Relaxed point defects in SrSmInS3Se (Pnma)

Each is one defect in a periodic cell, named by the atoms that it adds and removes. Nearby atoms may have rearranged, and its site needn't be the most stable one. Unless it was free, the lattice is the bulk crystal's, which may come from another functional.

Sm in place of one Se atom (In12S36Se11Sm13Sr12, charge +4, atomic moments summing to 0.6 μB), relaxed in r2SCAN+rVV10:
84
Lattice="11.4789 0 0 0 12.109 0 0 0 14.4493" pbc="T T T"
Se 1.61 3.045 0.138
Se 1.633 11.094 0.119
Se 1.591 7.092 0.168
S 5.004 7.067 1.228
Sm 7.037 1.083 1.317
Sm 7.03 8.976 1.319
S 5.016 11.135 1.337
S 5.025 2.968 1.36
Sm 6.924 5.035 1.46
In 10.767 11.073 1.642
In 10.752 3.09 1.669
In 10.867 7.044 1.73
Sr 2.91 1.053 2.239
Sr 3.001 5.072 2.313
Sr 2.932 9.024 2.294
S 8.511 7.026 2.636
S 8.402 3.012 2.753
S 8.264 11.124 2.763
S 11.46 0.995 3.016
S 0.049 5.017 3.168
S 0.026 9.14 3.158
In 5.626 10.988 3.823
S 5.95 8.643 3.967
S 5.835 5.208 4.138
S 2.637 3.065 4.464
S 2.637 7.065 4.537
S 5.738 1.192 4.638
S 2.888 11.109 4.591
Sr 8.795 5.055 4.9
Sr 8.841 9.044 4.881
Sr 8.745 1.012 5.003
Sm 1.123 1.023 5.542
In 4.921 3.413 5.559
In 4.914 7.052 5.701
Sm 1.173 5.036 5.844
Sm 1.221 9.116 5.839
S 10.748 7.072 5.986
S 10.72 2.965 6.115
S 10.786 11.165 6.059
Sm 4.719 11.699 6.765
Se 7.327 7.019 7.121
Se 7.505 10.952 7.056
Se 7.306 2.96 7.279
Se 3.951 5.056 7.435
Se 3.941 8.993 7.423
S 2.646 1.002 7.778
S 0.634 5.074 8.577
S 0.6 9.097 8.553
Sm 10.192 7.085 8.692
Sm 10.034 10.941 8.7
Sm 10.117 3.201 8.781
In 6.402 9.045 8.843
In 6.363 5.123 8.933
In 6.65 1.261 9.25
Sr 2.585 7.097 9.638
Sr 2.645 3.143 9.698
Sr 2.407 11.049 9.784
S 5.397 11.295 9.876
S 8.701 5.104 10.02
S 8.66 9.064 10.036
S 8.959 1.006 10.075
S 5.581 7.118 10.321
S 5.583 3.154 10.429
S 11.42 2.994 11.309
S 11.358 11.155 11.336
S 11.352 7.099 11.392
S 2.997 1.048 11.812
S 2.993 5.093 11.846
S 3.026 9.096 11.811
Sr 8.457 3.073 12.242
Sr 8.423 7.073 12.219
Sr 8.504 11.105 12.264
In 0.617 5.063 12.802
In 0.644 9.095 12.809
In 0.65 1.036 12.856
Sm 4.531 7.082 13.005
Sm 4.466 11.141 13.006
S 6.418 0.999 13.092
Sm 4.476 3.063 13.101
S 6.409 9.177 13.087
S 6.44 5.048 13.204
Se 9.759 1.018 14.349
Se 9.819 5.023 14.325
Se 9.787 9.13 14.365

Sm in place of one Sr atom (In12S36Se12Sm13Sr11, charge +1), relaxed in r2SCAN+rVV10:
84
Lattice="11.4789 0 0 0 12.109 0 0 0 14.4493" pbc="T T T"
Se 1.653 7.051 0.105
Se 1.761 2.914 0.221
Se 1.744 11.175 0.206
S 4.987 2.963 1.327
S 5.017 7.063 1.291
S 4.981 11.167 1.323
Sm 6.998 1.009 1.43
Sm 6.932 5.032 1.479
Sm 6.933 9.094 1.475
In 10.831 3.02 1.651
In 10.803 7.062 1.651
In 10.824 11.102 1.654
Sr 3.014 5.055 2.294
Sr 3.017 9.065 2.297
Sm 3.086 1.01 2.369
S 8.466 3.016 2.711
S 8.433 7.065 2.681
S 8.459 11.111 2.715
S 0.218 1.006 3.051
S 0.068 5.043 3.09
S 0.068 9.08 3.091
S 5.714 1.01 4.066
S 5.802 5.04 4.129
S 5.804 9.09 4.124
S 2.706 2.986 4.442
S 2.705 11.143 4.442
S 2.696 7.06 4.509
Sr 8.726 1.009 4.934
Sr 8.774 5.047 4.904
Sr 8.776 9.079 4.905
In 5.058 3.031 5.57
In 5.052 7.066 5.561
In 5.058 11.098 5.569
Sm 1.215 1.011 5.801
Sm 1.212 5.036 5.768
Sm 1.212 9.087 5.765
S 10.759 3.011 5.931
S 10.771 7.062 5.924
S 10.762 11.118 5.93
Se 7.385 3.02 7.084
Se 7.383 7.065 7.092
Se 7.386 11.112 7.082
Se 4.055 1.008 7.323
Se 4.052 5.033 7.322
Se 4.051 9.094 7.325
S 0.713 1.01 8.523
S 0.709 5.043 8.494
S 0.707 9.086 8.491
Sm 10.252 7.063 8.644
Sm 10.266 3.027 8.666
Sm 10.266 11.104 8.665
In 6.402 1.01 8.888
In 6.4 5.045 8.88
In 6.4 9.084 8.878
Sr 2.698 3.031 9.547
Sr 2.686 7.065 9.541
Sr 2.698 11.099 9.546
S 8.77 1.01 9.923
S 8.764 5.045 9.92
S 8.763 9.084 9.917
S 5.653 3.03 10.317
S 5.648 7.065 10.317
S 5.653 11.099 10.315
S 11.385 7.072 11.315
S 11.415 3.026 11.384
S 11.415 11.105 11.384
S 3.044 1.008 11.738
S 3.018 5.045 11.764
S 3.022 9.081 11.76
Sr 8.436 3.026 12.125
Sr 8.432 7.065 12.125
Sr 8.437 11.104 12.124
In 0.648 5.082 12.748
In 0.699 1.01 12.813
In 0.658 9.06 12.765
Sm 4.503 3.021 13.024
Sm 4.527 7.064 13.017
Sm 4.506 11.105 13.019
S 6.454 1.01 13.169
S 6.453 5.03 13.203
S 6.452 9.098 13.2
Se 9.839 1.008 14.334
Se 9.863 5.028 14.315
Se 9.854 9.099 14.314

In in place of one S atom (In13S35Se12Sm12Sr12, charge +1), loosely relaxed in r2SCAN+rVV10:
84
Lattice="11.4789 0 0 0 12.109 0 0 0 14.4493" pbc="T T T"
Se 1.642 3.04 0.11
Se 1.607 7.062 0.112
Se 1.646 11.085 0.114
S 5.013 7.071 1.184
Sm 7.038 1.013 1.255
S 5.054 2.96 1.336
S 5.058 11.177 1.336
Sm 6.973 5.055 1.379
Sm 6.978 9.076 1.379
In 10.786 7.071 1.641
In 10.759 3.039 1.669
In 10.766 11.093 1.666
Sr 2.891 1.013 2.162
Sr 2.991 5.082 2.218
Sr 3.004 9.061 2.231
S 8.359 2.986 2.736
S 8.45 7.066 2.662
S 8.366 11.143 2.727
S 0.046 1.011 3.083
S 0.026 5.057 3.075
S 0.044 9.085 3.078
S 5.87 5.306 3.991
S 5.885 8.882 4.001
S 2.555 3.052 4.334
S 2.62 11.104 4.362
S 2.71 7.068 4.466
Sr 9.043 0.999 4.854
Sr 8.795 5.034 4.889
Sr 8.806 9.092 4.892
In 4.852 3.508 5.24
In 4.935 10.7 5.288
In 5.031 7.095 5.621
Sm 1.306 1.012 5.833
In 5.754 1.08 5.792
Sm 1.206 5.068 5.752
Sm 1.225 9.074 5.751
S 10.835 3.034 5.937
S 10.766 7.07 5.911
S 10.848 11.097 5.937
Se 7.423 7.037 7.072
Se 7.616 2.889 7.182
Se 7.635 11.116 7.217
Se 4.088 5.065 7.3
Se 4.103 9.104 7.296
Se 3.81 1.01 7.581
S 0.683 1.001 8.544
S 0.725 5.055 8.485
S 0.734 9.059 8.483
Sm 10.269 7.055 8.635
Sm 10.271 3.009 8.662
Sm 10.27 11.089 8.667
In 6.453 5.041 8.863
In 6.485 9.093 8.865
In 6.5 0.99 9.085
Sr 2.65 3.043 9.592
Sr 2.67 7.062 9.555
Sr 2.655 11.081 9.593
S 8.782 5.048 9.924
S 8.845 0.998 10.048
S 8.803 9.047 9.96
S 5.645 3.056 10.307
S 5.643 7.071 10.251
S 5.642 11.059 10.321
S 11.397 7.056 11.349
S 11.41 3.035 11.363
S 11.415 11.085 11.367
S 3.048 1.008 11.776
S 3.03 5.052 11.762
S 3.026 9.074 11.765
Sr 8.463 3.046 12.123
Sr 8.448 7.054 12.121
Sr 8.469 11.073 12.13
In 0.677 1.007 12.769
In 0.653 5.048 12.782
In 0.651 9.069 12.783
Sm 4.548 7.065 12.944
Sm 4.519 3.035 13.019
Sm 4.519 11.091 13.022
S 6.458 1.009 13.069
S 6.45 5.031 13.127
S 6.455 9.096 13.128
Se 9.803 1.012 14.326
Se 9.777 5.024 14.322
Se 9.78 9.105 14.323

In in place of one S atom (In13S35Se12Sm12Sr12, charge +3), loosely relaxed in r2SCAN+rVV10:
84
Lattice="11.4789 0 0 0 12.109 0 0 0 14.4493" pbc="T T T"
Se 1.636 3.088 0.085
Se 1.638 7.061 0.14
Se 1.639 11.039 0.083
Sm 7.188 1.012 1.114
S 5.035 7.065 1.323
S 5.071 2.853 1.364
S 5.069 11.28 1.367
Sm 6.959 5.04 1.467
Sm 6.961 9.092 1.469
In 10.759 3.059 1.656
In 10.814 7.064 1.679
In 10.765 11.074 1.657
Sr 2.68 1.014 1.988
Sr 3.042 5.036 2.292
Sr 3.042 9.093 2.294
S 8.367 2.962 2.739
S 8.446 7.067 2.722
S 8.368 11.169 2.735
S 0.002 1.011 3.109
S 0.076 5.022 3.114
S 0.082 9.108 3.114
In 5.404 0.977 3.874
S 5.82 5.027 4.158
S 5.811 9.101 4.157
S 2.865 2.942 4.464
S 2.729 7.064 4.494
S 2.871 11.197 4.457
Sr 8.941 1.013 4.907
Sr 8.809 5.041 4.904
Sr 8.806 9.092 4.907
In 5.091 7.061 5.517
Sm 1.273 1.013 5.798
Sm 1.241 5.055 5.779
Sm 1.238 9.072 5.78
S 10.822 3.028 5.947
In 4.966 3.353 5.905
S 10.793 7.065 5.927
In 4.964 10.764 5.919
S 10.823 11.103 5.949
Se 7.369 2.973 6.991
Se 7.369 11.163 6.989
Se 7.363 7.069 7.116
Se 4.113 1.007 7.261
Se 3.998 5.174 7.453
Se 3.99 8.949 7.457
S 0.779 1.01 8.512
S 0.724 5.059 8.503
S 0.722 9.072 8.505
Sm 10.273 7.066 8.642
Sm 10.327 3.03 8.675
Sm 10.327 11.101 8.678
In 6.451 1.011 8.879
In 6.431 5.096 8.945
In 6.43 9.026 8.955
Sr 2.694 3.048 9.588
Sr 2.692 11.082 9.59
Sr 2.616 7.064 9.677
S 8.804 1.01 9.877
S 8.789 5.043 9.896
S 8.79 9.089 9.9
S 5.657 3.045 10.266
S 5.655 11.085 10.264
S 5.654 7.061 10.386
S 11.416 3.04 11.341
S 11.419 11.09 11.345
S 11.366 7.062 11.367
S 3.064 1.01 11.753
S 3.033 5.041 11.796
S 3.033 9.088 11.797
Sr 8.462 3.049 12.077
Sr 8.415 7.066 12.134
Sr 8.463 11.084 12.079
In 0.697 1.012 12.724
In 0.645 5.066 12.798
In 0.646 9.058 12.797
S 6.474 1.011 12.978
Sm 4.532 3.03 13.02
Sm 4.533 11.102 13.02
Sm 4.513 7.064 13.056
S 6.443 5.019 13.209
S 6.441 9.112 13.21
Se 9.854 1.015 14.281
Se 9.778 5.037 14.362
Se 9.783 9.106 14.363

In in place of one S atom (In13S35Se12Sm12Sr12, charge -1), loosely relaxed in r2SCAN+rVV10:
84
Lattice="11.4789 0 0 0 12.109 0 0 0 14.4493" pbc="T T T"
Se 1.611 3.063 0.113
Se 1.612 7.062 0.137
Se 1.61 11.065 0.117
S 4.99 7.065 1.244
Sm 7.007 1.011 1.273
S 5 2.987 1.264
S 4.997 11.138 1.266
Sm 6.927 5.05 1.46
Sm 6.927 9.08 1.462
In 10.749 3.046 1.67
In 10.786 7.062 1.664
In 10.749 11.083 1.674
Sr 2.815 1.013 2.123
Sr 3.04 5.035 2.317
Sr 3.038 9.093 2.315
S 8.375 2.996 2.743
S 8.448 7.065 2.692
S 8.372 11.138 2.746
S 0.003 1.012 3.09
S 0.046 5.044 3.088
S 0.046 9.082 3.091
In 5.682 0.969 4.095
S 5.837 5.132 4.085
S 5.847 8.975 4.087
S 2.637 2.999 4.418
S 2.656 11.14 4.419
S 2.691 7.066 4.48
Sr 8.979 1.014 4.927
Sr 8.781 5.039 4.918
Sr 8.785 9.089 4.917
In 5.076 7.053 5.516
In 5.059 3.154 5.689
In 5.071 10.931 5.713
Sm 1.324 1.009 5.817
Sm 1.247 5.029 5.757
Sm 1.247 9.102 5.753
S 10.83 3.027 5.944
S 10.79 7.065 5.915
S 10.83 11.103 5.942
Se 7.445 7.069 7.116
Se 7.611 3.058 7.18
Se 7.62 11.094 7.187
Se 4.09 5.083 7.342
Se 4.087 9.023 7.353
Se 3.918 1.004 7.604
S 0.674 1.01 8.538
S 0.727 5.062 8.493
S 0.728 9.07 8.491
Sm 10.266 7.066 8.632
Sm 10.256 3.032 8.666
Sm 10.259 11.102 8.667
In 6.404 1.01 8.832
In 6.47 5.049 8.898
In 6.472 9.077 8.903
Sr 2.67 3.03 9.571
Sr 2.684 7.065 9.558
Sr 2.668 11.1 9.576
S 8.765 1.013 9.956
S 8.803 5.081 9.979
S 8.805 9.05 9.978
S 5.665 3.054 10.309
S 5.661 7.063 10.316
S 5.664 11.071 10.306
S 11.385 3.043 11.367
S 11.389 7.065 11.363
S 11.384 11.087 11.373
S 3.005 1.01 11.781
S 3.014 5.058 11.766
S 3.011 9.07 11.768
Sr 8.419 3.037 12.094
Sr 8.42 11.095 12.094
Sr 8.435 7.067 12.156
In 0.64 1.012 12.774
In 0.639 5.058 12.799
In 0.638 9.07 12.804
S 6.427 1.008 13.05
Sm 4.52 3.038 12.986
Sm 4.53 7.064 12.992
Sm 4.522 11.09 12.986
S 6.446 5.042 13.172
S 6.447 9.087 13.17
Se 9.774 1.012 14.309
Se 9.76 5.028 14.333
Se 9.759 9.106 14.334

In in place of one S atom (In13S35Se12Sm12Sr12, charge -3), loosely relaxed in r2SCAN+rVV10:
84
Lattice="11.4789 0 0 0 12.109 0 0 0 14.4493" pbc="T T T"
Se 1.717 3.004 0.133
Se 1.676 7.039 0.176
Se 1.753 11.216 0.175
S 5.035 3.031 1.319
S 5.024 7.055 1.31
S 5.041 11.099 1.327
Sm 6.971 5.044 1.447
Sm 6.964 1.008 1.463
Sm 6.963 9.08 1.455
In 10.826 7.078 1.635
In 10.832 3.017 1.681
In 10.836 11.113 1.664
Sr 3.036 5.045 2.331
Sr 3.034 9.084 2.323
Sr 3.071 1.013 2.389
S 8.454 3.011 2.724
S 8.467 7.046 2.722
S 8.46 11.12 2.728
S 0.114 1.017 3.132
S 0.081 5.045 3.105
S 0.094 9.094 3.109
S 5.841 1.008 4.139
S 5.83 5.047 4.144
S 5.838 9.073 4.151
S 2.689 3.026 4.549
S 2.705 7.067 4.528
S 2.682 11.102 4.545
Sr 8.778 1.004 4.931
Sr 8.796 5.041 4.903
Sr 8.805 9.08 4.889
In 5.05 3.019 5.58
In 5.081 7.067 5.559
In 5.04 11.105 5.594
Sm 1.211 5.036 5.798
Sm 1.22 9.093 5.815
Sm 1.23 1.006 5.914
S 10.769 3.009 5.925
S 10.76 7.063 5.933
S 10.764 11.105 5.925
Se 7.406 3.056 7.095
Se 7.423 7.067 7.105
Se 7.398 11.055 7.097
Se 3.928 1.014 7.373
Se 4.063 5.1 7.357
Se 4.045 9.029 7.37
S 0.696 5.055 8.491
S 0.682 9.061 8.523
Sm 10.056 10.977 8.549
Sm 10.067 3.153 8.556
Sm 10.249 7.056 8.683
In 6.367 1.008 8.932
In 6.393 5.083 8.896
In 6.402 9.055 8.907
In 0.587 1.016 9.134
Sr 2.855 3.175 9.554
Sr 2.613 7.064 9.619
Sr 2.843 10.96 9.567
S 8.725 1.012 9.871
S 8.715 5.103 9.998
S 8.74 9.015 10.024
S 5.607 7.071 10.33
S 5.691 3.079 10.372
S 5.692 11.057 10.373
S 0.05 11.283 11.101
S 11.476 2.908 11.184
S 11.376 6.995 11.336
S 3.103 1.02 11.725
S 3.051 5.052 11.798
S 3.059 9.076 11.801
Sr 8.452 3.013 12.092
Sr 8.476 11.108 12.105
Sr 8.465 7.059 12.218
In 0.751 1.008 12.835
In 0.646 4.999 12.792
In 0.609 9.13 12.78
Sm 4.526 3.013 13.038
Sm 4.521 7.078 13.036
Sm 4.506 11.107 13.043
S 6.493 1.005 13.183
S 6.46 5.052 13.186
S 6.455 9.089 13.189
Se 9.851 0.996 14.289
Se 9.733 4.957 14.353
Se 9.643 9.095 14.424

In in place of one S atom (In13S35Se12Sm12Sr12, charge +2, atomic moments summing to 0.6 μB), loosely relaxed in r2SCAN+rVV10:
84
Lattice="11.4789 0 0 0 12.109 0 0 0 14.4493" pbc="T T T"
Se 1.678 3.029 0.119
Se 1.646 7.041 0.141
Se 1.655 11.076 0.123
Sm 7.123 0.948 1.182
S 5.063 2.954 1.276
S 5.036 7.06 1.278
S 5.072 11.185 1.307
Sm 7 5.082 1.405
Sm 6.958 9.079 1.44
In 10.855 3.034 1.632
In 10.822 7.067 1.67
In 10.79 11.07 1.661
Sr 2.888 0.978 2.177
Sr 3.042 5.038 2.309
Sr 3.055 9.077 2.296
S 8.416 2.98 2.698
S 8.46 7.07 2.7
S 8.408 11.122 2.716
S 0.049 0.993 3.102
S 0.064 5.028 3.098
S 0.098 9.088 3.108
In 5.894 2.248 3.801
S 5.842 4.997 4.052
S 5.807 9.06 4.127
S 2.701 2.997 4.512
S 2.727 7.045 4.499
S 2.798 11.139 4.49
Sr 8.936 0.978 4.883
Sr 8.79 5.042 4.899
Sr 8.785 9.076 4.896
In 5.082 7.028 5.517
Sm 1.24 1.001 5.805
Sm 1.202 5.041 5.769
Sm 1.237 9.066 5.779
In 4.948 10.829 5.778
S 10.776 3.016 5.939
S 10.77 7.067 5.923
S 10.786 11.077 5.956
In 4.763 3.082 6.184
Se 7.306 11.185 6.964
Se 7.444 3.02 7.106
Se 7.363 7.049 7.077
Se 3.981 0.856 7.433
Se 4.013 8.966 7.415
Se 4.001 5.174 7.453
S 0.708 1.01 8.523
S 0.699 5.035 8.499
S 0.711 9.061 8.505
Sm 10.267 7.049 8.642
Sm 10.253 3.019 8.656
Sm 10.309 11.095 8.682
In 6.448 0.988 8.903
In 6.461 5.069 8.933
In 6.392 9.029 8.912
Sr 2.631 3.02 9.602
Sr 2.656 11.064 9.611
Sr 2.614 7.056 9.65
S 8.788 0.98 9.92
S 8.795 5.05 9.946
S 8.762 9.08 9.866
S 5.623 3.029 10.259
S 5.648 7.049 10.349
S 5.653 11.064 10.278
S 11.413 3.02 11.361
S 11.386 7.062 11.362
S 11.417 11.075 11.358
S 3.045 0.992 11.757
S 3.03 5.029 11.78
S 3.03 9.069 11.796
Sr 8.473 3.028 12.107
Sr 8.435 7.071 12.122
Sr 8.463 11.063 12.089
In 0.688 0.994 12.767
In 0.654 5.05 12.797
In 0.659 9.057 12.817
S 6.473 0.991 13.009
Sm 4.545 3.013 12.963
Sm 4.532 7.05 13.023
Sm 4.535 11.082 13.014
S 6.461 5.02 13.151
S 6.463 9.087 13.175
Se 9.833 1.008 14.304
Se 9.803 5.028 14.342
Se 9.806 9.093 14.341

In in place of one S atom (In13S35Se12Sm12Sr12, charge -2, atomic moments summing to 0.5 μB), loosely relaxed in r2SCAN+rVV10:
84
Lattice="11.4789 0 0 0 12.109 0 0 0 14.4493" pbc="T T T"
Se 1.696 3.013 0.126
Se 1.668 7.025 0.169
Se 1.751 11.212 0.169
S 5.032 3.029 1.319
S 5.024 7.056 1.307
S 5.038 11.094 1.322
Sm 6.969 5.045 1.448
Sm 6.965 9.08 1.448
Sm 6.957 1.002 1.461
In 10.826 7.075 1.642
In 10.825 3.013 1.685
In 10.827 11.109 1.667
Sr 3.037 5.047 2.334
Sr 3.027 9.079 2.31
Sr 3.065 1.013 2.373
S 8.449 3.01 2.723
S 8.468 7.046 2.718
S 8.453 11.12 2.729
S 0.112 1.015 3.129
S 0.072 5.036 3.108
S 0.088 9.094 3.116
S 5.825 5.044 4.138
S 5.838 9.073 4.149
S 5.829 0.991 4.158
S 2.688 3.025 4.546
S 2.706 7.073 4.528
S 2.696 11.101 4.537
Sr 8.775 1.005 4.928
Sr 8.794 5.044 4.899
Sr 8.811 9.086 4.884
In 5.046 3.024 5.583
In 5.085 7.062 5.553
In 5.044 11.085 5.57
Sm 1.21 5.047 5.792
Sm 1.222 9.09 5.816
Sm 1.233 1.011 5.885
S 10.774 2.998 5.941
S 10.76 7.067 5.935
S 10.77 11.125 5.938
Se 7.405 3.07 7.091
Se 7.418 7.079 7.107
Se 7.375 11.066 7.092
Se 4.057 9.057 7.345
Se 3.924 1.045 7.382
Se 4.056 5.113 7.354
S 0.696 5.038 8.488
S 0.694 9.055 8.527
Sm 10.052 3.187 8.566
Sm 10.07 10.965 8.576
Sm 10.259 7.057 8.687
In 6.369 1.014 8.922
In 6.392 5.086 8.888
In 6.401 9.05 8.908
In 0.577 1.022 9.188
Sr 2.87 3.178 9.544
Sr 2.621 7.06 9.615
Sr 2.851 10.945 9.567
S 8.75 1.012 9.853
S 8.711 5.115 9.999
S 8.744 9.017 10.013
S 5.605 7.07 10.325
S 5.698 3.076 10.371
S 5.706 11.062 10.369
S 0.04 11.252 11.131
S 11.451 2.912 11.208
S 11.385 6.985 11.337
S 3.086 1.022 11.71
S 3.053 5.047 11.795
S 3.06 9.071 11.802
Sr 8.448 3.012 12.098
Sr 8.479 11.11 12.121
Sr 8.472 7.061 12.228
In 0.659 5.004 12.79
In 0.615 9.113 12.793
In 0.744 1 12.852
Sm 4.53 3.009 13.035
Sm 4.529 7.075 13.035
Sm 4.505 11.104 13.037
S 6.491 1.003 13.182
S 6.465 5.047 13.186
S 6.458 9.089 13.182
Se 9.848 1 14.305
Se 9.766 4.955 14.341
Se 9.653 9.099 14.425

In in place of one Se atom (In13S36Se11Sm12Sr12, charge +1), relaxed in r2SCAN+rVV10:
84
Lattice="11.4789 0 0 0 12.109 0 0 0 14.4493" pbc="T T T"
Se 1.651 3.024 0.123
Se 1.629 7.045 0.143
Se 1.645 11.111 0.129
S 5.019 3.069 1.289
S 4.988 7.079 1.264
S 5.021 11.122 1.311
Sm 6.978 1.039 1.374
Sm 6.955 5.082 1.404
Sm 6.938 9.083 1.425
In 10.767 3.065 1.619
In 10.781 11.078 1.638
In 10.819 7.062 1.671
Sr 3.01 1.04 2.26
Sr 3.019 5.052 2.318
Sr 2.982 9.057 2.261
S 8.423 3.056 2.673
S 8.448 7.076 2.662
S 8.422 11.111 2.667
S 0.01 1.037 3.029
S 0.073 5.03 3.102
S 0.048 9.075 3.096
S 5.818 1.112 3.966
S 5.795 5.232 4.031
S 5.792 9.054 4.093
S 2.524 11.101 4.372
S 2.677 7.06 4.524
S 2.74 2.968 4.586
Sr 8.731 1.002 4.865
Sr 8.772 5.065 4.863
Sr 8.786 9.072 4.855
In 4.871 11.069 5.168
In 5.178 3.236 5.308
Sm 1.053 1.009 5.638
In 4.99 7.118 5.636
Sm 1.208 5.035 5.792
Sm 1.201 9.069 5.796
S 10.708 3.039 5.944
S 10.756 7.057 5.944
S 10.741 11.084 5.92
Se 7.312 3.025 6.95
Se 7.375 7.033 7.044
Se 7.631 10.952 7.136
In 5.441 0.486 7.295
Se 4.06 4.916 7.323
Se 4.007 9.009 7.398
S 0.925 1.005 8.399
S 0.721 5.046 8.511
S 0.695 9.077 8.517
Sm 10.316 3.013 8.682
Sm 10.256 7.062 8.662
Sm 10.27 11.098 8.661
In 6.424 5.081 8.789
In 6.447 9.048 8.833
Sr 2.68 3.084 9.636
Sr 2.698 7.059 9.555
Sr 2.661 11.023 9.647
In 6.328 1.081 9.734
S 8.77 5.005 9.863
S 8.789 9.071 9.939
S 8.821 1.032 10.007
S 5.671 7.055 10.283
S 5.62 3.284 10.487
S 5.635 10.9 10.495
S 11.438 3.028 11.335
S 11.385 7.054 11.344
S 11.428 11.109 11.34
S 3.057 1.009 11.753
S 3.009 5.078 11.787
S 2.998 9.053 11.799
Sr 8.428 7.059 12.102
Sr 8.484 3.079 12.178
Sr 8.471 11.066 12.17
In 0.674 1.009 12.794
In 0.655 5.064 12.797
In 0.633 9.064 12.795
Sm 4.546 7.069 13.008
S 6.424 1.026 13.103
Sm 4.477 3.066 13.069
Sm 4.487 11.073 13.069
S 6.466 5.072 13.177
S 6.464 9.067 13.192
Se 9.797 1.023 14.289
Se 9.816 5.064 14.307
Se 9.814 9.09 14.307

In in place of one Se atom (In13S36Se11Sm12Sr12, charge +3), relaxed in r2SCAN+rVV10:
84
Lattice="11.4789 0 0 0 12.109 0 0 0 14.4493" pbc="T T T"
Se 1.662 3.032 0.162
Se 1.667 7.057 0.166
Se 1.663 11.088 0.16
S 5.029 3.027 1.327
S 5.051 7.062 1.255
S 5.027 11.097 1.327
Sm 6.955 1.007 1.407
Sm 7 5.049 1.354
Sm 6.999 9.076 1.355
In 10.753 3.072 1.596
In 10.753 11.048 1.597
In 10.88 7.064 1.698
Sr 3.026 1.008 2.332
Sr 3.045 5.05 2.323
Sr 3.042 9.07 2.319
S 8.501 7.061 2.637
S 8.41 3.029 2.709
S 8.411 11.097 2.711
S 0.006 1.004 2.972
S 0.106 5.002 3.125
S 0.106 9.122 3.131
S 5.827 5.223 4.013
S 5.827 8.907 4.013
S 5.706 1.009 4.223
S 2.695 7.062 4.566
S 2.763 2.876 4.788
S 2.765 11.253 4.794
Sr 8.653 1.008 4.901
Sr 8.782 5.1 4.853
Sr 8.784 9.02 4.851
In 5.287 3.315 5.375
In 5.284 10.811 5.38
Sm 0.796 1.008 5.537
In 5.007 7.064 5.67
Sm 1.197 5.043 5.82
Sm 1.199 9.082 5.82
S 10.623 3.092 5.976
S 10.756 7.062 5.96
S 10.622 11.033 5.975
In 3.868 1.014 6.864
Se 7.288 2.963 7.1
Se 7.348 7.065 7.077
Se 7.281 11.171 7.102
Se 4.069 4.964 7.347
Se 4.069 9.154 7.35
S 0.978 1.005 8.333
S 0.739 5.067 8.531
S 0.737 9.058 8.531
Sm 10.362 3.044 8.721
Sm 10.261 7.061 8.674
Sm 10.361 11.08 8.723
In 6.396 5.042 8.895
In 6.396 9.076 8.896
In 6.57 1.005 9.032
Sr 2.708 7.064 9.586
Sr 2.636 3.094 9.704
Sr 2.641 11.029 9.703
S 8.9 1.007 9.945
S 8.771 5.005 9.881
S 8.772 9.117 9.88
S 5.609 2.986 10.28
S 5.67 7.059 10.308
S 5.609 11.132 10.28
S 11.446 3.012 11.366
S 11.412 7.061 11.362
S 11.45 11.111 11.368
S 3.044 1.007 11.789
S 3.046 5.065 11.799
S 3.047 9.057 11.8
Sr 8.453 7.063 12.094
Sr 8.483 3.026 12.156
Sr 8.484 11.097 12.155
In 0.682 5.055 12.816
In 0.682 9.064 12.818
In 0.697 1.008 12.863
Sm 4.56 7.06 13.013
Sm 4.525 3.026 13.056
S 6.474 5.02 13.105
S 6.472 9.102 13.105
Sm 4.524 11.098 13.055
S 6.458 1.006 13.153
Se 9.793 1.008 14.295
Se 9.822 5.054 14.314
Se 9.82 9.077 14.311

In in place of one Se atom (In13S36Se11Sm12Sr12, charge -1), loosely relaxed in r2SCAN+rVV10:
84
Lattice="11.4789 0 0 0 12.109 0 0 0 14.4493" pbc="T T T"
Se 1.653 3.015 0.119
Se 1.646 7.056 0.13
Se 1.656 11.098 0.12
S 5.016 3.054 1.273
S 4.991 7.061 1.284
S 5.015 11.067 1.274
Sm 6.98 1.005 1.405
Sm 6.931 5.052 1.457
Sm 6.934 9.07 1.457
In 10.789 3.054 1.631
In 10.79 11.071 1.634
In 10.797 7.063 1.659
Sr 3.068 1.007 2.293
Sr 3.003 5.055 2.287
Sr 3.002 9.063 2.289
S 8.446 3.035 2.672
S 8.429 7.06 2.691
S 8.446 11.087 2.675
S 0.041 1.007 2.997
S 0.056 5.061 3.079
S 0.059 9.064 3.079
S 5.83 1.01 3.902
S 5.784 5.087 4.14
S 5.785 9.035 4.138
S 2.587 3.041 4.41
S 2.587 11.082 4.406
S 2.679 7.057 4.501
Sr 8.652 1.005 4.929
Sr 8.774 5.043 4.902
Sr 8.773 9.077 4.903
In 4.973 3.098 5.421
In 4.971 11.025 5.419
Sm 1.097 1.006 5.603
In 4.992 7.062 5.651
Sm 1.215 5.037 5.78
Sm 1.221 9.083 5.781
S 10.751 3.017 5.885
S 10.762 7.063 5.935
S 10.751 11.1 5.887
Se 7.623 3.154 7.142
Se 7.393 7.061 7.07
Se 7.622 10.969 7.141
In 4.925 1.005 7.163
Se 3.985 5.125 7.415
Se 3.98 9.005 7.416
S 0.942 1.009 8.368
S 0.688 5.046 8.503
S 0.686 9.08 8.505
Sm 10.257 3.039 8.624
Sm 10.259 11.091 8.625
Sm 10.233 7.062 8.655
In 6.441 5.043 8.825
In 6.442 9.082 8.824
In 6.415 1.006 9.41
Sr 2.694 3.1 9.602
Sr 2.685 7.064 9.555
Sr 2.694 11.029 9.603
S 8.852 1.008 10.017
S 8.795 5.048 9.953
S 8.798 9.078 9.952
S 5.686 7.064 10.297
S 5.672 3.194 10.479
S 5.672 10.929 10.48
S 11.436 3.024 11.327
S 11.405 7.063 11.35
S 11.435 11.1 11.328
S 3.047 1.009 11.735
S 3.021 5.067 11.781
S 3.022 9.06 11.782
Sr 8.437 7.065 12.116
Sr 8.459 3.059 12.155
Sr 8.46 11.068 12.156
In 0.669 1.006 12.779
In 0.656 5.05 12.791
In 0.658 9.073 12.793
Sm 4.512 3.045 13.035
Sm 4.556 7.062 13.005
Sm 4.511 11.084 13.037
S 6.437 1.009 13.131
S 6.477 5.071 13.208
S 6.477 9.056 13.211
Se 9.8 1.011 14.274
Se 9.815 5.055 14.302
Se 9.816 9.077 14.305
